Computed properties of MgCdAt4 (I-4)

MgCdAt4 was built from ZnAt2 (I-42d; itself a constructed crystal) by replacing Zn by Mg, then making a 1 + 1 superlattice of Mg and Cd (001) planes.

We optimised the atoms and lattice with plane-wave HSE06 in our DFT code, keeping the symmetry. For comparison we relaxed it with r2SCAN (our DFT code), r2SCAN+SOC (our DFT code) and the machine-learned potential PET-MAD-S 1.6.

Computing times, on virtual CPUs of a shared Intel Xeon server
Method | k-points | One run
HSE06 (our DFT code) | 4×4×4 | 2 min on 6 CPUs
HSE06 (VASP) | 3×3×3 | not given
r2SCAN (our DFT code) | 4×4×4 | 88 s on 1 CPU
r2SCAN+SOC (our DFT code) | 4×4×4 | 5 min on 2 CPUs
MN15-L (VASP) | 4×4×4 | not given
DSH (our DFT code) | 3×3×3 | 4.4 min on 2 CPUs
PET-MAD-S 1.6 | n/a | under 1 s on 1 CPU
One run is the wall time to compute the 6-atom cell from scratch, at fixed geometry with those k-points, plus any analysis of its bands, orbitals and charges, which differs between methods. One run of DSH (our DFT code) leaves out the run for its permittivity. Semilocal runs correct the energies, forces and stresses of HSE06 (VASP) for a coarse k-mesh, and a single run's time leaves them out.

Spin-orbit coupling splits the 6p bands of At by 2 eV or more, so the gaps, masses and densities of states of a method without it are rough.

The crystal is tetragonal (I-4). Its primitive cell in extended XYZ format, in Å:
6
Lattice="6.8848 0 0 0 6.8848 0 -3.4424 3.4424 6.1418" pbc="T T T"
Cd 0 3.442 3.071
Mg 0 0 0
At 1.747 8.612 4.637
At 5.169 1.695 1.505
At -1.747 5.158 4.637
At 1.716 5.19 1.505

Mg has 4 At at 2.84 Å; Cd has 4 At at 2.91 Å.

Property | HSE06 | r2SCAN | r2SCAN+SOC | PET-MAD-S 1.6
Band gap (eV) | 2.97 | 2.44 | 1.52 | n/a
Formation energy (eV/atom) | −1.123 | −1.028 | −0.627 | −0.890
Volume per atom (Å³) | 48.52 | 46.22 | 46.31 | 44.17
Bulk modulus (GPa) | n/a | n/a | n/a | 9
Harmonic-mean electron mass (m_e) | n/a | 0.254 | 0.210 | n/a
Harmonic-mean hole mass (m_e) | n/a | 0.67 | 0.40 | n/a

In HSE06 the gap is direct; the valence edge is mainly At p; the conduction edge is mainly At p, Cd s and At s. The hybrid DSH in our DFT code disagrees on the band gap, giving 3.83 eV.

At 0 K, PET-MAD-S 1.6 finds no imaginary vibration in a supercell of 48 atoms.